Relaxed structures: amorphous As37Si20Se43

A learned potential made each cell by melting and quenching, and set its density. DFT then relaxed only the atoms.

A cell of the glass (As30Se35Si16), relaxed in r2SCAN-D3:
81
Lattice="13.5685 0 0 0 13.5685 0 0 0 13.5685" pbc="T T T"
Se 12.882 13.019 0.3
As 10.069 1.984 0.386
Si 3.964 7.904 0.614
Se 10.498 10.137 0.641
Si 12.697 10.758 0.651
As 3.7 12.982 0.885
Si 8.064 4.958 0.961
As 8.921 13.397 1.046
Se 6.194 7.844 1.075
As 3.119 5.71 1.18
Se 2.902 9.676 1.642
Se 11.875 7.081 1.657
Se 6.901 0.802 1.906
Se 9.383 3.503 2.109
Se 13.262 3.563 2.079
As 6.3 5.86 2.439
Si 13.509 12.918 2.51
As 2.081 0.44 2.612
Si 13.374 5.728 2.77
Si 10.926 10.695 2.846
As 13.307 10.587 2.935
Se 1.884 6.52 3.091
Si 10.058 12.919 3.147
Se 5.776 11.082 3.499
Se 11.939 0.621 3.67
Si 10.922 7.132 3.734
Si 6.561 13.218 3.82
Se 10.067 9.189 4.337
Se 9.281 5.703 4.413
As 7.37 7.125 4.399
Se 12.565 6.015 4.888
As 2.882 13.321 4.877
Se 8.596 13.252 4.902
As 4.976 1.039 5.009
Se 2.905 9.381 5.09
Si 4.147 11.308 5.105
As 12.918 11.668 6.425
Se 6.381 6.143 6.46
As 11.004 0.96 6.793
As 12.913 9.243 6.9
As 1.57 6.157 7.102
Si 1.725 9.603 7.079
As 5.687 0.212 7.242
Se 13.349 1.461 7.186
Se 5.102 11.435 7.189
Se 9.896 7.384 7.357
Se 9.38 11.186 7.495
Se 2.762 4.157 7.663
As 1.495 11.914 7.702
Si 7.828 6.824 8.137
As 11.337 12.437 8.186
Se 10.298 2.65 8.39
Se 3.798 0.988 8.519
As 2.675 7.927 8.495
As 13.134 6.028 8.655
Si 9.54 9.236 8.665
Si 12.469 2.41 9.069
Se 7.388 8.745 9.333
Si 13.054 9.421 9.269
As 4.245 4.805 9.416
Se 7.963 5.034 9.596
As 0.297 4.064 9.926
Se 0.681 11.306 9.89
As 5.001 2.443 9.995
As 0.787 7.628 10.075
Se 11.035 9.322 10.399
Se 12.495 1.292 11.069
As 3.089 2.274 11.611
As 7.198 6.026 11.673
As 3.552 4.675 11.838
As 12.328 3.586 11.891
Se 3.747 8.611 11.996
Se 8.608 2.467 12.105
Se 2.593 12.271 12.448
Se 0.171 9.379 12.739
As 6.759 3.815 12.852
As 1.483 5.649 12.876
Se 9.179 6.353 13.086
Si 2.339 10.089 13.05
As 0.709 3.379 13.452
Se 4.353 1.567 13.551

A cell of the glass (As30Se35Si16), relaxed in r2SCAN-D3:
81
Lattice="13.5685 0 0 0 13.5685 0 0 0 13.5685" pbc="T T T"
As 8.534 13.347 0.437
As 3.562 1.252 0.474
Si 0.299 2.318 0.655
Se 9.439 4.993 0.658
As 1.22 4.5 0.76
Se 8.467 9.118 0.83
As 3.56 3.728 1.054
Se 6.624 12.383 1.537
Si 10.374 3.19 1.641
As 1.618 11.602 1.578
As 7.343 5.539 1.821
As 12.686 11.904 1.907
Se 11.994 9.585 1.952
As 8.936 1.384 2.081
Si 2.343 0.223 2.23
Si 7.694 10.606 2.435
Si 8.105 7.69 2.589
Se 0.414 1.367 2.758
Se 4.033 6.47 2.813
As 0.839 4.592 3.25
As 6.915 2.306 3.321
As 6.224 8.94 3.309
As 3.336 4.271 3.529
Se 0.482 6.976 3.516
Se 3.991 0.302 3.813
Se 11.085 3.303 3.805
Si 10.754 9.618 3.87
Se 7.592 4.52 3.958
Se 9.875 7.49 4.038
Se 9.249 11.336 3.983
As 3.25 9.972 4.07
Si 2.555 7.643 4.154
As 10.123 1.096 4.305
As 1.49 11.395 5.127
Se 7.919 1.401 5.304
As 12.46 9.697 5.581
Se 6.439 8.882 5.697
As 3.095 13.153 5.918
Se 1.577 1.457 5.952
Si 4.201 9.159 6.1
Se 2.994 7.214 6.358
Se 11.806 7.892 7.062
As 11.676 11.401 7.295
As 1.439 10.52 7.429
As 13.429 1.112 7.527
Se 5.863 4.033 7.75
Se 3.852 10.528 7.92
Se 2.094 4.186 8.1
Se 7.953 10.476 8.253
As 0.106 12.371 8.468
Se 8.815 6.152 8.588
Se 8.037 0.616 8.878
As 11.875 9.491 8.864
Si 4.068 3.615 9.124
Se 12.136 3.949 9.178
Si 6.732 5.514 9.248
Se 5.649 7.531 9.155
As 0.65 2.772 9.444
Se 4.156 1.344 9.505
Si 9.609 9.597 9.592
As 1.949 7.79 9.699
As 12.333 6.303 9.828
Si 7.94 12.116 9.853
Si 6.286 1.027 10.329
Si 3.976 7.025 10.614
As 8.853 7.522 10.593
Se 9.659 11.307 11.146
As 4.042 4.711 11.238
Se 6.092 12.466 11.163
Se 2.234 11.4 11.321
As 0.737 6.347 11.357
As 6.464 4.837 11.55
Se 10.799 6.603 11.632
Si 2.11 9.114 11.658
Se 7.013 2.505 11.941
Se 4.107 8.324 12.518
As 1.606 1.193 12.569
Se 0.203 8.344 12.647
Si 1.083 12.454 13.013
Se 12.397 12.15 13.08
Se 11.707 2.543 13.457

A cell of the glass (As30Se34Si16), relaxed in r2SCAN-D3:
80
Lattice="13.5053 0 0 0 13.5053 0 0 0 13.5053" pbc="T T T"
Se 9.558 11.576 0.317
Si 9.873 5.146 0.52
As 5.292 1.312 0.717
As 7.657 2.178 0.658
Se 2.725 8.253 0.822
As 12.75 0.705 1.209
As 2.201 2.278 1.386
Se 9.702 7.172 1.537
Si 3.789 10.032 1.804
As 10.647 3.416 1.926
As 6.071 7.626 1.855
As 1.405 4.573 2.042
As 10.471 13.083 1.968
As 4.957 5.329 2.202
Se 12.714 9.73 2.478
Se 2.515 11.748 2.61
As 4.238 2.198 2.74
Si 12.679 4.204 3.004
As 7.193 4.523 3.009
As 7.979 6.897 3.215
Si 11.516 11.427 3.338
Se 5.164 9.247 3.428
As 12.747 6.481 3.754
Si 0.821 10.776 3.786
Si 8.96 12.853 3.979
Se 6.709 13.254 4.002
Se 9.593 10.67 4.344
As 2.276 4.303 4.382
As 4.146 5.924 4.445
Se 12.75 2.575 4.614
Se 13.101 12.546 4.552
As 10.819 7.273 5.134
As 6.259 4.714 5.295
Se 1.519 9.464 5.481
Se 9.683 0.781 5.591
As 0.722 5.83 5.599
As 9.83 5.061 5.773
Si 7.418 0.718 5.997
Si 12.963 3.995 6.471
Se 7.222 8.246 6.5
As 12.804 9.758 6.494
Si 7.815 6.022 6.657
As 6.958 2.88 6.846
As 12.113 7.498 7.239
Se 1.334 3.06 7.517
Se 4.78 2.435 7.736
As 11.051 4.26 7.75
Se 3.951 7.486 7.791
Se 6.971 12.921 7.869
Si 6.152 7.635 8.438
Se 10.381 8.741 8.463
Se 0.196 10.389 8.656
Se 7.2 5.63 8.825
Si 5.77 0.925 9.147
Se 0.819 6.534 9.5
As 1.623 4.256 9.569
Si 2.922 7.389 9.837
Si 11.739 10.039 9.752
Se 6.52 9.063 10.157
Se 10.596 11.978 10.243
As 13.098 3.12 10.356
Se 4.205 13.303 10.364
Se 6.962 2.36 10.501
As 3.215 1.987 10.825
Se 2.68 9.471 10.753
Se 0.946 1.235 11.134
Se 4.174 5.993 11.155
Se 10.283 1.819 11.67
Se 12.165 9.377 11.92
As 5.779 7.588 11.989
As 8.059 0.888 12.082
Se 11.288 5.687 12.311
Si 11.332 11.462 12.344
As 13.036 4.036 12.64
Si 3.981 9.055 12.57
As 3.814 2.897 13.117
Se 13.216 12.366 13.279
Se 7.728 4.492 13.362
Si 11.561 2.371 13.495
Se 4.83 10.97 13.486

A cell of the glass (As30Se35Si16), relaxed in r2SCAN-D3:
81
Lattice="13.5685 0 0 0 13.5685 0 0 0 13.5685" pbc="T T T"
Se 12.364 7.053 0.041
Si 9.3 12.031 0.397
As 1.026 9.833 0.478
Si 11.283 5.094 0.616
Se 9.505 0.709 0.733
As 7.135 1.064 0.731
As 11.138 10.752 1.247
As 3.605 6.871 1.251
As 1.372 1.476 1.444
Se 7.467 11.141 1.497
As 3.782 1.992 1.587
As 6.59 4.035 1.736
Si 0.054 8.023 1.713
Si 8.507 5.487 1.762
As 12.476 12.739 1.896
Se 4.613 8.874 2.167
As 1.083 11.586 2.209
Se 8.276 7.633 2.526
Si 4.752 5.269 2.695
Se 1.64 6.632 2.654
Se 10.493 4.794 2.755
As 6.985 0.597 3.099
As 4.514 0.439 3.407
As 3.185 3.638 3.357
Si 6.236 8.03 3.537
As 12.148 8.773 3.48
As 7.082 2.972 3.917
Si 0.229 10.441 4.089
Se 5.404 6.24 4.682
As 10.812 12.381 4.668
As 4.8 2.482 4.832
Se 10.502 1.191 5.009
Se 12.879 6.997 4.963
Se 6.76 9.705 5.018
Se 2.065 9.504 5.126
Se 13.072 12.094 5.5
Si 0.716 8.105 6.337
Se 9.601 11.816 6.701
Si 9.458 0.495 6.919
Se 7.172 0.843 6.937
As 6.461 8.291 6.946
Se 1.805 6.255 7.137
Se 10.438 7.126 7.057
Se 7.969 4.422 7.522
As 10.994 3.468 7.909
As 4.091 9.085 7.881
Se 13.36 9.251 8.082
Si 6.848 2.609 8.344
Se 4.596 3.032 8.333
As 1.799 10.565 8.325
Se 13.429 3.478 8.477
Se 7.797 9.399 8.581
Se 10.453 1.283 8.812
Si 0.208 5.726 8.797
Si 9.109 7.586 8.869
Se 4.937 11.118 8.896
Si 11.583 6.557 8.971
As 4.85 7.413 9.569
As 8.244 5.493 9.687
As 3.232 5.563 9.774
As 10.587 4.658 10.017
Se 10.748 8.178 10.387
Se 7.163 2.174 10.584
Si 4.982 2.883 10.592
Se 1.778 10.684 10.739
Se 1.174 6.288 10.81
Si 4.069 10.586 10.934
As 1.477 1.93 11.533
Se 3.786 1.23 11.564
Se 4.491 4.815 11.723
As 4.372 8.376 11.735
Se 8.727 11.452 11.817
Se 6.704 8.428 12.383
Se 4.954 11.822 12.633
As 12.551 10.51 12.805
Si 6.892 10.622 12.909
As 12.659 13.005 13.03
As 1.472 13.509 13.045
Se 9.246 5.293 13.145
Se 12.324 3.229 13.306
As 1.165 3.478 13.533

A cell of the glass (As30Se35Si17), relaxed in r2SCAN-D3:
82
Lattice="13.6175 0 0 0 13.6175 0 0 0 13.6175" pbc="T T T"
Se 0.887 0.422 0.456
Si 11.235 4.35 0.469
As 7.244 5.086 0.52
Si 3.94 10.259 0.607
Si 6.48 1.998 0.824
Si 5.372 12.863 0.812
Se 9.116 8.3 0.91
As 9.87 2.481 1.042
As 2.125 6.926 1.123
Si 12.389 0.029 1.233
Si 0.398 2.398 1.55
As 13.603 8.075 1.665
Se 11.994 11.473 1.846
Se 7.164 0.076 1.908
Si 8.906 6.232 1.893
As 0.61 10.514 1.854
As 4.054 8.241 1.951
Se 3.606 12.026 2.023
Se 6.121 3.756 2.24
Se 11.024 5.507 2.448
Se 2 3.458 2.735
Se 12.399 1.591 2.944
Se 7.733 6.754 3.789
As 3.085 8.981 4.089
As 13.509 7.865 4.185
As 0.843 10.188 4.314
Se 9.251 1.298 4.422
As 6.517 10.725 4.447
As 4.157 1.044 4.717
As 1.87 1.99 4.651
Se 10.06 9.782 4.734
As 8.849 3.626 4.881
As 2.075 6.86 4.863
As 9.55 7.461 5.27
As 2.983 12.555 5.358
As 4.996 9.071 5.587
As 7.326 0.61 5.738
Si 8.22 10.156 6.048
Si 4.922 11.41 6.015
As 6.748 2.984 6.158
As 2.655 3.585 6.35
Se 9.914 4.218 7.022
Se 8.01 8.076 7.022
As 4.203 1.781 7.118
As 13.151 1.671 7.166
Se 12.485 12.046 7.204
As 1.654 7.317 7.341
As 9.026 0.043 7.437
Se 1.977 9.718 7.618
As 3.033 13.209 7.772
As 0.66 3.772 7.855
Se 8.412 11.341 7.967
Si 8.08 3.341 8.115
Se 3.844 6.64 8.082
Se 5.268 12.23 8.086
Si 13.6 10.46 8.422
Se 12.113 8.755 8.721
As 1.037 1.679 9.074
Si 12.272 12.818 9.383
As 8.564 1.41 9.464
As 12.203 1.602 9.455
Se 7.228 4.867 9.569
Se 6.295 1.27 10.232
Si 3.355 5.912 10.246
Se 3.657 3.683 10.302
Se 0.482 11.718 10.266
Si 11.06 9.675 10.541
Se 10.532 11.92 10.587
Se 9.116 8.516 10.803
Se 1.278 6.716 10.894
Si 6.005 3.487 11.076
Se 4.643 6.985 11.846
Se 10.439 5.504 12.24
Se 12.173 9.002 12.435
Si 2.567 7.703 12.506
Se 2.412 9.995 12.52
Si 10.258 7.755 12.642
As 8.027 3.035 12.962
Se 5.903 10.956 13.272
Se 10.725 0.618 13.385
Se 4.595 1.148 13.431
Se 13.417 3.964 13.571

A cell of the glass (As30Se35Si16), relaxed in r2SCAN-D3:
81
Lattice="13.5685 0 0 0 13.5685 0 0 0 13.5685" pbc="T T T"
Se 2.319 6.019 0.22
As 8.568 0.805 0.518
Se 0.001 2.855 0.583
Se 3.77 2.658 0.744
Se 8.927 7.914 0.974
Si 1.987 3.953 1.192
Se 4.569 8.77 1.285
As 6.291 10.439 1.755
Se 10.435 0.821 2.111
As 7.017 1.826 2.161
As 4.933 12.466 2.401
Se 9.754 4.473 2.862
Se 1.235 0.766 3.084
Si 9.106 2.306 3.25
Se 5.859 5.774 3.266
Si 5.185 7.969 3.312
Se 6.98 13.273 3.341
As 1.76 4.608 3.478
Se 0.419 10.896 3.792
Se 6.865 9.406 3.871
As 4.383 2.325 4.177
Si 4.06 4.685 4.235
As 11.614 4.602 4.392
Si 1.816 12.599 4.418
Se 3.984 11.918 4.532
As 1.957 2.428 4.693
Se 3.468 8.087 4.773
As 11.402 0.074 5.252
Se 10.747 10.022 5.365
Si 12.476 11.538 5.372
As 8.776 1.986 5.609
As 10.489 6.474 5.631
As 7.79 4.29 5.864
As 10.872 3.073 6.246
Se 0.614 7.539 6.207
Se 5.221 1.741 6.366
As 12.959 1.456 6.538
Si 4.306 5.177 6.521
As 4.975 7.49 6.593
Se 1.587 13.166 6.659
Si 12.133 7.305 7.144
As 9.657 4.928 7.396
As 5.967 3.72 7.466
As 13.416 11.652 7.548
As 11.322 9.491 7.65
Se 2.48 4.741 7.828
As 11.579 13.396 7.755
Si 1.826 6.931 8.084
Se 3.654 8.262 8.4
Se 9.302 8.556 8.619
Se 6.565 11.404 8.93
As 12.258 6.05 9.15
Se 8.282 1.174 9.504
Se 3.518 13.309 9.846
Se 7.883 4.905 10.029
Se 0.66 7.208 9.993
Se 11.612 2.896 10.189
Si 10.577 7.433 10.197
Si 7.943 12.629 10.303
Se 9.989 11.663 10.519
Si 5.082 11.866 10.627
As 12.9 0.447 10.737
Se 0.193 11.521 10.933
Si 9.925 1.762 11.037
Se 5.41 2.29 11.036
Se 1.826 2.849 10.955
Si 2.247 12.15 11.415
As 9.322 6.035 11.59
Se 3.71 10.377 11.685
Se 11.579 8.665 11.814
As 6.986 3.802 12.007
As 10.894 13.345 12.033
Si 3.718 3.357 12.124
As 4.05 5.705 12.121
Se 6.624 12.546 12.191
Si 0.786 1.457 12.467
As 7.771 7.761 12.485
As 9.573 9.558 12.886
As 9.111 2.946 12.958
Se 2.124 13.375 13.351
As 6.086 5.397 13.478
